Relaxed structures: Pm-3n Nb3Pt(110) on Pna21 MgSiN2(010)

2 cells of Nb3Pt(110) on 3 of MgSiN2(010), with [001] along [100]; the film is strained by +2.3% and +2.0% in the plane and −2.5% along its normal. The learned potential PET-MAD placed the film on the substrate, for up to three pairs of terminations. DFT then relaxed up to 6 Å on each side of the interface, with the rest of the substrate held and the rest of the film rigid, and the same atoms of each slab alone.

The interface (36 Mg, 72 N, 48 Nb, 16 Pt and 36 Si atoms), relaxed in r2SCAN+rVV10:
208
Lattice="0 5.2609 0 -14.9217 0 0 0 0 46.08" pbc="T T F"
N -12.028 2.103 6.712
N -7.054 2.103 6.712
N -2.08 2.103 6.712
Mg -10.006 2.171 6.869
Mg -5.032 2.171 6.869
Mg -0.058 2.171 6.869
N -14.2 0.272 7.108
N -9.226 0.272 7.108
N -4.252 0.272 7.108
Si -12.575 0.647 7.205
Si -7.601 0.647 7.205
Si -2.627 0.647 7.205
N -11.72 4.99 8.336
N -6.746 4.99 8.336
N -1.772 4.99 8.336
Mg -12.447 3.116 8.446
Mg -7.473 3.116 8.446
Mg -2.499 3.116 8.446
Si -9.989 4.886 8.508
Si -5.016 4.886 8.508
Si -0.042 4.886 8.508
N -14.544 3.203 8.689
N -9.571 3.203 8.689
N -4.597 3.203 8.689
N -14.539 0.575 9.928
N -9.565 0.575 9.928
N -4.591 0.575 9.928
Si -10.015 2.266 10.106
Si -5.042 2.266 10.106
Si -0.068 2.266 10.106
Mg -12.431 0.452 10.171
Mg -7.457 0.452 10.171
Mg -2.483 0.452 10.171
N -11.742 2.385 10.299
N -6.768 2.385 10.299
N -1.794 2.385 10.299
N -14.225 2.888 11.533
N -9.251 2.888 11.533
N -4.277 2.888 11.533
Si -12.499 3 11.728
Si -7.525 3 11.728
Si -2.551 3 11.728
Mg -9.95 4.82 11.711
Mg -4.976 4.82 11.711
Mg -0.003 4.82 11.711
N -12.052 4.688 11.921
N -7.078 4.688 11.921
N -2.104 4.688 11.921
N -12.052 2.057 13.141
N -7.078 2.057 13.141
N -2.104 2.057 13.141
Si -12.499 0.37 13.334
Si -7.525 0.37 13.334
Si -2.551 0.37 13.334
Mg -9.95 2.189 13.35
Mg -4.976 2.189 13.35
Mg -0.003 2.189 13.35
N -14.228 0.257 13.526
N -9.254 0.257 13.526
N -4.28 0.257 13.526
N -11.741 5.004 14.758
N -6.767 5.004 14.758
N -1.793 5.004 14.758
Mg -12.437 3.072 14.934
Mg -7.463 3.072 14.934
Mg -2.489 3.072 14.934
Si -10.012 4.891 14.951
Si -5.038 4.891 14.951
Si -0.065 4.891 14.951
N -14.539 3.204 15.143
N -9.565 3.204 15.143
N -4.591 3.204 15.143
N -14.539 0.573 16.363
N -9.565 0.573 16.363
N -4.591 0.573 16.363
Mg -12.437 0.441 16.573
Mg -7.463 0.441 16.573
Mg -2.489 0.441 16.573
Si -10.012 2.261 16.556
Si -5.038 2.261 16.556
Si -0.065 2.261 16.556
N -11.741 2.373 16.749
N -6.767 2.373 16.749
N -1.793 2.373 16.749
N -14.228 2.888 17.981
N -9.254 2.888 17.981
N -4.28 2.888 17.981
Si -12.499 3 18.174
Si -7.525 3 18.174
Si -2.551 3 18.174
Mg -9.95 4.82 18.157
Mg -4.976 4.82 18.157
Mg -0.003 4.82 18.157
N -12.052 4.688 18.366
N -7.078 4.688 18.366
N -2.104 4.688 18.366
N -12.052 2.057 19.586
N -7.078 2.057 19.586
N -2.104 2.057 19.586
Si -12.491 0.372 19.781
Si -7.53 0.367 19.772
Si -2.549 0.369 19.783
Mg -14.918 2.199 19.806
Mg -9.941 2.195 19.809
Mg -4.984 2.171 19.811
N -4.275 0.229 20.004
N -14.225 0.266 19.988
N -9.254 0.258 19.954
N -11.717 5.005 21.193
N -6.774 4.981 21.184
N -1.795 5.021 21.215
Mg -12.428 3.089 21.342
Mg -2.511 3.1 21.34
Mg -7.47 3.059 21.399
Si -9.983 4.902 21.398
Si -5.065 4.854 21.419
Si -0.063 4.918 21.422
N -14.521 3.234 21.595
N -9.529 3.225 21.612
N -4.614 3.163 21.651
N -14.548 0.607 22.844
N -9.47 0.597 22.762
N -4.697 0.52 22.859
Mg -12.431 0.436 22.99
Mg -7.384 0.414 23.028
Mg -2.581 0.485 22.99
Si -9.964 2.246 22.999
Si -0.034 2.306 23.016
Si -5.139 2.21 23.052
N -11.699 2.323 23.08
N -1.79 2.401 23.121
N -6.843 2.378 23.244
N -14.124 3.039 24.381
N -4.387 2.731 24.537
N -9.296 2.791 24.539
Si -2.644 3.015 24.47
Si -12.353 3.071 24.468
Mg -9.599 4.984 24.626
N -11.737 4.692 24.664
Mg -0.157 4.914 24.671
Si -7.518 2.92 24.797
Mg -4.924 4.833 24.81
N -2.405 4.757 24.774
N -7.335 4.699 24.863
Nb -12.204 0.644 26.199
Nb -2.617 1.111 26.44
Nb -10.351 2.89 26.482
Nb -13.816 2.74 26.595
Nb -5.511 2.343 26.76
Nb -2.393 3.784 26.775
Nb -7.227 5.192 26.825
Nb -14.663 5.157 27.467
Pt -4.711 4.945 27.759
Pt -8.366 2.162 27.998
Pt -11.996 4.409 28.226
Pt -0.885 2.294 28.286
Nb -9.269 4.847 28.704
Nb -11.325 1.877 28.868
Nb -3.848 2.285 28.855
Nb -1.858 5.022 29.056
Nb -6.448 0.898 29.742
Nb -6.543 3.54 29.663
Nb -13.892 0.821 29.905
Nb -13.917 3.458 29.913
Nb -9.283 2.138 30.65
Nb -11.043 4.762 30.735
Nb -3.786 4.847 30.665
Nb -1.899 2.218 30.777
Pt -12.082 2.187 31.608
Pt -4.621 2.187 31.608
Pt -8.354 4.816 31.613
Pt -0.893 4.816 31.613
Nb -14.879 2.186 32.5
Nb -7.418 2.186 32.5
Nb -13.011 4.819 32.5
Nb -5.55 4.819 32.5
Nb -10.218 0.878 33.392
Nb -2.757 0.878 33.392
Nb -10.223 3.508 33.392
Nb -2.762 3.508 33.392
Nb -13.012 2.187 34.284
Nb -5.551 2.187 34.284
Nb -14.883 4.821 34.279
Nb -7.422 4.821 34.279
Pt -8.379 2.189 35.16
Pt -0.918 2.189 35.16
Pt -12.054 4.818 35.165
Pt -4.593 4.818 35.165
Nb -11.082 2.187 36.088
Nb -3.622 2.187 36.088
Nb -9.35 4.816 36.086
Nb -1.89 4.816 36.086
Nb -13.953 0.874 36.856
Nb -6.492 0.874 36.856
Nb -13.95 3.505 36.858
Nb -6.489 3.505 36.858
Nb -9.219 2.182 37.906
Nb -1.758 2.182 37.906
Nb -11.215 4.816 37.902
Nb -3.754 4.816 37.902
Pt -12.084 2.181 38.588
Pt -4.623 2.181 38.588
Pt -8.351 4.812 38.589
Pt -0.89 4.812 38.589
Nb -14.68 2.19 39.42
Nb -7.219 2.19 39.42
Nb -13.208 4.814 39.422
Nb -5.747 4.814 39.422

The strained slab of Pm-3n Nb3Pt(110) alone (48 Nb and 16 Pt atoms), relaxed in r2SCAN+rVV10:
64
Lattice="0 5.2609 0 -14.9217 0 0 0 0 25.92" pbc="T T F"
Nb -10.241 0.778 6.523
Nb -2.78 0.778 6.523
Nb -10.235 3.408 6.523
Nb -2.774 3.408 6.523
Nb -13.077 2.096 7.192
Nb -5.616 2.096 7.192
Nb -14.86 4.727 7.191
Nb -7.399 4.727 7.191
Pt -8.276 2.093 7.887
Pt -0.816 2.093 7.887
Pt -12.199 4.723 7.888
Pt -4.738 4.723 7.888
Nb -11.185 2.092 8.865
Nb -3.724 2.092 8.865
Nb -9.289 4.723 8.865
Nb -1.828 4.723 8.865
Nb -13.971 0.775 9.798
Nb -6.51 0.775 9.798
Nb -13.967 3.406 9.798
Nb -6.506 3.406 9.798
Nb -9.303 2.092 10.663
Nb -1.843 2.092 10.663
Nb -11.171 4.723 10.661
Nb -3.71 4.723 10.661
Pt -12.102 2.092 11.574
Pt -4.641 2.092 11.574
Pt -8.374 4.721 11.579
Pt -0.914 4.721 11.579
Nb -14.899 2.091 12.465
Nb -7.438 2.091 12.465
Nb -13.031 4.723 12.465
Nb -5.57 4.723 12.465
Nb -10.238 0.782 13.358
Nb -2.777 0.782 13.358
Nb -10.243 3.412 13.357
Nb -2.782 3.412 13.357
Nb -13.032 2.092 14.25
Nb -5.571 2.092 14.25
Nb -14.903 4.725 14.245
Nb -7.442 4.725 14.245
Pt -8.399 2.093 15.126
Pt -0.939 2.093 15.126
Pt -12.074 4.723 15.131
Pt -4.614 4.723 15.131
Nb -11.103 2.091 16.053
Nb -3.642 2.091 16.053
Nb -9.371 4.721 16.052
Nb -1.91 4.721 16.052
Nb -13.973 0.778 16.822
Nb -6.512 0.778 16.822
Nb -13.97 3.409 16.823
Nb -6.509 3.409 16.823
Nb -9.239 2.086 17.872
Nb -1.779 2.086 17.872
Nb -11.235 4.72 17.867
Nb -3.775 4.72 17.867
Pt -12.104 2.086 18.553
Pt -4.644 2.086 18.553
Pt -8.371 4.717 18.554
Pt -0.91 4.717 18.554
Nb -14.7 2.095 19.386
Nb -7.239 2.095 19.386
Nb -13.228 4.718 19.388
Nb -5.767 4.718 19.388

The interface (36 Mg, 72 N, 48 Nb, 16 Pt and 36 Si atoms), relaxed in r2SCAN+rVV10:
208
Lattice="0 5.2609 0 -14.9217 0 0 0 0 46.08" pbc="T T F"
N -14.253 2.891 6.814
N -9.279 2.891 6.814
N -4.306 2.891 6.814
Mg -9.999 4.757 6.97
Mg -5.025 4.757 6.97
Mg -0.051 4.757 6.97
N -12.012 4.677 7.236
N -7.038 4.677 7.236
N -2.064 4.677 7.236
Si -12.716 3.144 7.294
Si -7.742 3.144 7.294
Si -2.768 3.144 7.294
N -12.038 2.048 8.418
N -7.064 2.048 8.418
N -2.09 2.048 8.418
Si -12.505 0.367 8.603
Si -7.532 0.367 8.603
Si -2.558 0.367 8.603
Mg -9.982 2.175 8.586
Mg -5.009 2.175 8.586
Mg -0.035 2.175 8.586
N -14.232 0.256 8.789
N -9.258 0.256 8.789
N -4.284 0.256 8.789
N -11.746 5.019 10.042
N -6.772 5.019 10.042
N -1.798 5.019 10.042
Mg -12.438 3.079 10.241
Mg -7.464 3.079 10.241
Mg -2.49 3.079 10.241
Si -10.015 4.893 10.221
Si -5.041 4.893 10.221
Si -0.067 4.893 10.221
N -14.549 3.203 10.415
N -9.575 3.203 10.415
N -4.601 3.203 10.415
N -14.541 0.576 11.635
N -9.567 0.576 11.635
N -4.593 0.576 11.635
Mg -12.437 0.441 11.849
Mg -7.463 0.441 11.849
Mg -2.489 0.441 11.849
Si -10.012 2.261 11.832
Si -5.038 2.261 11.832
Si -0.065 2.261 11.832
N -11.741 2.373 12.024
N -6.767 2.373 12.024
N -1.793 2.373 12.024
N -14.228 2.888 13.257
N -9.254 2.888 13.257
N -4.28 2.888 13.257
Si -12.499 3 13.449
Si -7.525 3 13.449
Si -2.551 3 13.449
Mg -9.95 4.82 13.433
Mg -4.976 4.82 13.433
Mg -0.003 4.82 13.433
N -12.052 4.688 13.642
N -7.078 4.688 13.642
N -2.104 4.688 13.642
N -12.052 2.057 14.862
N -7.078 2.057 14.862
N -2.104 2.057 14.862
Si -12.499 0.37 15.055
Si -7.525 0.37 15.055
Si -2.551 0.37 15.055
Mg -9.95 2.189 15.072
Mg -4.976 2.189 15.072
Mg -0.003 2.189 15.072
N -14.228 0.257 15.247
N -9.254 0.257 15.247
N -4.28 0.257 15.247
N -11.741 5.004 16.48
N -6.767 5.004 16.48
N -1.793 5.004 16.48
Mg -12.437 3.072 16.655
Mg -7.463 3.072 16.655
Mg -2.489 3.072 16.655
Si -10.012 4.891 16.672
Si -5.038 4.891 16.672
Si -0.065 4.891 16.672
N -14.539 3.204 16.865
N -9.565 3.204 16.865
N -4.591 3.204 16.865
N -14.539 0.573 18.085
N -9.565 0.573 18.085
N -4.591 0.573 18.085
Mg -12.437 0.441 18.294
Mg -7.463 0.441 18.294
Mg -2.489 0.441 18.294
Si -10.012 2.261 18.277
Si -5.038 2.261 18.277
Si -0.065 2.261 18.277
N -11.741 2.373 18.47
N -6.767 2.373 18.47
N -1.793 2.373 18.47
N -14.228 2.888 19.702
N -9.254 2.888 19.702
N -4.28 2.888 19.702
Mg -9.941 4.819 19.845
Mg -0.052 4.801 19.839
Si -12.501 3.015 19.872
Si -7.511 2.995 19.906
Si -2.562 2.979 19.932
Mg -4.944 4.829 19.94
N -12.042 4.693 20.015
N -7.049 4.677 20.11
N -2.151 4.682 20.152
N -7.032 2.042 21.299
N -12.044 2.072 21.273
Si -12.503 0.389 21.39
N -2.163 2.04 21.39
Si -7.512 0.373 21.51
Mg -9.949 2.213 21.465
Mg -0.044 2.188 21.507
N -14.232 0.269 21.585
N -9.245 0.325 21.607
Si -2.555 0.325 21.632
Mg -4.954 2.169 21.551
N -4.284 0.218 21.883
N -11.744 4.978 22.761
Si -14.905 4.876 23.015
Si -10.034 4.938 22.976
N -1.728 4.925 23.012
N -6.835 5.036 23.002
Mg -7.339 2.999 23.147
Mg -12.425 3.116 23.05
N -9.425 3.306 23.138
Mg -2.567 2.997 23.296
N -14.473 3.211 23.259
Si -5.13 4.886 23.291
N -4.826 3.144 23.42
N -14.402 0.601 24.389
N -9.769 0.652 24.387
Mg -12.358 0.582 24.479
Si -9.903 2.396 24.508
Si -14.833 2.286 24.695
Mg -7.87 0.211 24.814
N -11.611 2.569 24.821
N -4.741 0.475 24.859
Si -5.274 2.271 24.919
N -1.668 2.264 25.09
Mg -1.34 0.059 25.164
N -6.989 2.092 25.165
Nb -3.269 1.691 26.33
Nb -10.963 3.945 26.427
Nb -3.829 4.286 26.402
Nb -10.856 1.313 26.62
Nb -6.158 0.312 26.934
Nb -7.984 2.909 26.85
Nb -0.659 2.883 27.04
Nb -13.785 0.304 27.109
Pt -8.897 0.074 27.928
Pt -1.612 0.093 27.962
Pt -12.816 2.842 28.042
Pt -5.321 2.816 28.097
Nb -11.887 0.188 28.89
Nb -4.43 0.262 28.881
Nb -9.883 2.814 28.889
Nb -2.489 2.818 28.907
Nb -14.685 1.49 29.733
Nb -7.237 1.493 29.719
Nb -14.634 4.137 29.794
Nb -7.12 4.107 29.765
Nb -9.962 0.175 30.633
Nb -2.522 0.234 30.664
Nb -11.823 2.807 30.667
Nb -4.358 2.864 30.688
Pt -12.766 0.214 31.569
Pt -5.305 0.214 31.569
Pt -9.039 2.843 31.574
Pt -1.578 2.843 31.574
Nb -8.102 0.213 32.46
Nb -0.642 0.213 32.46
Nb -13.695 2.846 32.46
Nb -6.234 2.846 32.46
Nb -10.907 1.535 33.352
Nb -3.446 1.535 33.352
Nb -10.902 4.166 33.353
Nb -3.441 4.166 33.353
Nb -13.696 0.214 34.245
Nb -6.235 0.214 34.245
Nb -8.106 2.848 34.24
Nb -0.645 2.848 34.24
Pt -9.063 0.216 35.12
Pt -1.603 0.216 35.12
Pt -12.739 2.845 35.126
Pt -5.278 2.845 35.126
Nb -11.767 0.214 36.049
Nb -4.306 0.214 36.049
Nb -10.035 2.843 36.046
Nb -2.574 2.843 36.046
Nb -14.634 1.532 36.818
Nb -7.173 1.532 36.818
Nb -14.637 4.162 36.817
Nb -7.176 4.162 36.817
Nb -9.903 0.209 37.867
Nb -2.443 0.209 37.867
Nb -11.899 2.843 37.862
Nb -4.439 2.843 37.862
Pt -12.768 0.209 38.548
Pt -5.308 0.209 38.548
Pt -9.035 2.839 38.549
Pt -1.575 2.839 38.549
Nb -7.903 0.217 39.381
Nb -0.442 0.217 39.381
Nb -13.892 2.841 39.383
Nb -6.431 2.841 39.383

The interface (36 Mg, 72 N, 48 Nb, 16 Pt and 36 Si atoms), relaxed in r2SCAN+rVV10:
208
Lattice="0 5.2609 0 -14.9217 0 0 0 0 46.08" pbc="T T F"
N -14.253 2.891 6.839
N -9.279 2.891 6.839
N -4.306 2.891 6.839
Mg -9.999 4.757 6.994
Mg -5.025 4.757 6.994
Mg -0.051 4.757 6.994
Si -12.716 3.144 7.319
Si -7.742 3.144 7.319
Si -2.768 3.144 7.319
N -12.012 4.677 7.261
N -7.038 4.677 7.261
N -2.064 4.677 7.261
N -12.038 2.048 8.443
N -7.064 2.048 8.443
N -2.09 2.048 8.443
Si -12.505 0.367 8.628
Si -7.532 0.367 8.628
Si -2.558 0.367 8.628
Mg -9.982 2.175 8.611
Mg -5.009 2.175 8.611
Mg -0.035 2.175 8.611
N -14.232 0.256 8.814
N -9.258 0.256 8.814
N -4.284 0.256 8.814
N -11.746 5.019 10.067
N -6.772 5.019 10.067
N -1.798 5.019 10.067
Si -10.015 4.893 10.246
Si -5.041 4.893 10.246
Si -0.067 4.893 10.246
Mg -12.438 3.079 10.266
Mg -7.464 3.079 10.266
Mg -2.49 3.079 10.266
N -14.549 3.203 10.44
N -9.575 3.203 10.44
N -4.601 3.203 10.44
N -14.541 0.576 11.66
N -9.567 0.576 11.66
N -4.593 0.576 11.66
Mg -12.437 0.441 11.874
Mg -7.463 0.441 11.874
Mg -2.489 0.441 11.874
Si -10.012 2.261 11.857
Si -5.038 2.261 11.857
Si -0.065 2.261 11.857
N -11.741 2.373 12.049
N -6.767 2.373 12.049
N -1.793 2.373 12.049
N -14.228 2.888 13.282
N -9.254 2.888 13.282
N -4.28 2.888 13.282
Si -12.499 3 13.474
Si -7.525 3 13.474
Si -2.551 3 13.474
Mg -9.95 4.82 13.457
Mg -4.976 4.82 13.457
Mg -0.003 4.82 13.457
N -12.052 4.688 13.667
N -7.078 4.688 13.667
N -2.104 4.688 13.667
N -12.052 2.057 14.887
N -7.078 2.057 14.887
N -2.104 2.057 14.887
Si -12.499 0.37 15.08
Si -7.525 0.37 15.08
Si -2.551 0.37 15.08
Mg -9.95 2.189 15.097
Mg -4.976 2.189 15.097
Mg -0.003 2.189 15.097
N -14.228 0.257 15.272
N -9.254 0.257 15.272
N -4.28 0.257 15.272
N -11.741 5.004 16.505
N -6.767 5.004 16.505
N -1.793 5.004 16.505
Mg -12.437 3.072 16.68
Mg -7.463 3.072 16.68
Mg -2.489 3.072 16.68
Si -10.012 4.891 16.697
Si -5.038 4.891 16.697
Si -0.065 4.891 16.697
N -14.539 3.204 16.89
N -9.565 3.204 16.89
N -4.591 3.204 16.89
N -14.539 0.573 18.11
N -9.565 0.573 18.11
N -4.591 0.573 18.11
Mg -12.437 0.441 18.319
Mg -7.463 0.441 18.319
Mg -2.489 0.441 18.319
Si -10.012 2.261 18.302
Si -5.038 2.261 18.302
Si -0.065 2.261 18.302
N -11.741 2.373 18.495
N -6.767 2.373 18.495
N -1.793 2.373 18.495
N -14.228 2.888 19.727
N -9.254 2.888 19.727
N -4.28 2.888 19.727
Si -12.494 3.018 19.91
Si -7.531 3.018 19.93
Si -2.551 2.964 19.934
Mg -4.976 4.807 19.907
Mg -0.04 4.796 19.858
Mg -9.924 4.851 19.914
N -12.015 4.697 20.089
N -7.091 4.714 20.144
N -2.129 4.655 20.108
N -2.102 1.983 21.332
N -12.047 2.089 21.329
N -7.101 2.107 21.366
Si -12.476 0.392 21.477
Mg -5.021 2.138 21.473
Mg -0.002 2.16 21.55
N -14.208 0.224 21.612
Si -2.559 0.296 21.551
Si -7.541 0.419 21.563
Mg -9.932 2.298 21.586
N -4.295 0.235 21.747
N -9.269 0.359 21.722
N -1.797 4.823 22.913
N -11.742 5.057 22.923
Si -0.065 4.847 22.997
N -6.79 5.087 23.018
Mg -12.426 3.114 23.114
Si -5.07 4.827 23.129
Mg -2.538 2.909 23.155
Mg -7.458 3.15 23.247
N -4.641 3.118 23.215
Si -10.013 5.087 23.183
N -14.529 3.197 23.362
N -9.523 3.426 23.392
N -14.652 0.588 24.352
N -9.519 0.862 24.534
Mg -12.716 0.513 24.587
Si -5.104 2.128 24.578
N -4.705 0.405 24.652
Si -0.078 2.23 24.797
Si -10.004 2.587 24.816
N -11.739 2.283 24.875
Mg -7.526 0.571 25.024
N -1.84 2.081 24.961
N -6.64 2.609 25.131
Mg -1.516 5.069 25.071
Nb -3.278 1.591 26.206
Nb -5.049 4.092 26.233
Nb -10.737 0.624 26.382
Nb -12.449 3.446 26.404
Pt -9.716 3.494 27.109
Pt -2.479 4.101 27.34
Pt -13.574 0.963 27.359
Pt -6.113 1.345 27.353
Nb -7.079 3.845 27.895
Nb -14.564 3.732 27.95
Nb -8.919 1.016 28.128
Nb -1.439 1.304 28.082
Nb -11.697 2.39 28.892
Nb -4.314 5.251 28.935
Nb -4.216 2.624 28.976
Nb -11.667 5.006 28.996
Nb -8.833 3.748 29.834
Nb -1.378 3.854 29.843
Nb -14.544 1.115 29.896
Nb -7.047 1.224 29.876
Pt -2.379 1.202 30.732
Pt -13.558 3.723 30.694
Pt -6.111 3.849 30.706
Pt -9.826 1.145 30.752
Nb -12.628 1.172 31.632
Nb -5.167 1.172 31.632
Nb -10.759 3.804 31.631
Nb -3.299 3.804 31.631
Nb -7.972 2.493 32.524
Nb -0.511 2.493 32.524
Nb -7.966 5.124 32.524
Nb -0.506 5.124 32.524
Nb -10.76 1.173 33.416
Nb -3.299 1.173 33.416
Nb -12.631 3.806 33.411
Nb -5.17 3.806 33.411
Pt -13.561 1.173 34.299
Pt -6.1 1.173 34.299
Pt -9.833 3.802 34.304
Pt -2.373 3.802 34.304
Nb -8.925 1.17 35.222
Nb -1.465 1.17 35.222
Nb -14.463 3.801 35.221
Nb -7.002 3.801 35.221
Nb -11.697 2.49 36.048
Nb -4.236 2.49 36.048
Nb -11.698 5.12 36.046
Nb -4.237 5.12 36.046
Nb -8.921 3.797 36.95
Nb -1.46 3.797 36.95
Nb -14.468 1.169 36.954
Nb -7.008 1.169 36.954
Pt -9.922 1.168 37.931
Pt -2.461 1.168 37.931
Pt -13.467 3.801 37.937
Pt -6.006 3.801 37.937
Nb -12.585 1.182 38.636
Nb -5.124 1.182 38.636
Nb -10.804 3.807 38.631
Nb -3.344 3.807 38.631
Nb -7.971 2.498 39.346
Nb -0.511 2.498 39.346
Nb -7.962 5.131 39.342
Nb -0.501 5.131 39.342

The strained slab of Pm-3n Nb3Pt(110) alone (48 Nb and 16 Pt atoms), relaxed in r2SCAN+rVV10:
64
Lattice="0 5.2609 0 -14.9217 0 0 0 0 25.92" pbc="T T F"
Nb -10.835 1.179 6.541
Nb -3.372 1.218 6.539
Nb -5.079 3.817 6.54
Nb -12.541 3.858 6.536
Pt -6.048 1.224 7.331
Pt -13.51 1.252 7.332
Pt -9.867 3.85 7.33
Pt -2.405 3.879 7.331
Nb -8.862 1.232 8.042
Nb -1.402 1.249 8.041
Nb -14.51 3.881 8.04
Nb -7.051 3.863 8.041
Nb -11.686 2.566 9.04
Nb -4.225 2.565 9.039
Nb -11.689 5.196 9.038
Nb -4.228 5.196 9.04
Nb -14.54 1.238 9.899
Nb -7.079 1.234 9.9
Nb -8.834 3.865 9.898
Nb -1.373 3.87 9.898
Pt -9.823 1.239 10.764
Pt -2.362 1.24 10.764
Pt -13.551 3.869 10.765
Pt -6.09 3.868 10.765
Nb -12.619 1.238 11.672
Nb -5.158 1.238 11.672
Nb -10.751 3.87 11.672
Nb -3.29 3.87 11.672
Nb -7.963 2.559 12.564
Nb -0.502 2.559 12.564
Nb -7.958 5.19 12.564
Nb -0.497 5.19 12.564
Nb -10.752 1.239 13.456
Nb -3.291 1.239 13.456
Nb -12.623 3.872 13.451
Nb -5.162 3.872 13.451
Pt -13.552 1.239 14.339
Pt -6.091 1.239 14.339
Pt -9.825 3.868 14.344
Pt -2.364 3.868 14.344
Nb -8.917 1.236 15.262
Nb -1.456 1.236 15.262
Nb -14.454 3.868 15.261
Nb -6.994 3.868 15.261
Nb -11.689 2.556 16.088
Nb -4.228 2.556 16.088
Nb -11.69 5.186 16.086
Nb -4.229 5.186 16.086
Nb -14.46 1.235 16.994
Nb -6.999 1.235 16.994
Nb -8.913 3.863 16.99
Nb -1.452 3.863 16.99
Pt -9.913 1.234 17.971
Pt -2.452 1.234 17.971
Pt -13.459 3.868 17.977
Pt -5.998 3.868 17.977
Nb -12.577 1.248 18.676
Nb -5.116 1.248 18.676
Nb -10.796 3.874 18.672
Nb -3.335 3.874 18.672
Nb -7.963 2.564 19.386
Nb -0.502 2.564 19.386
Nb -7.953 5.197 19.383
Nb -0.492 5.197 19.383
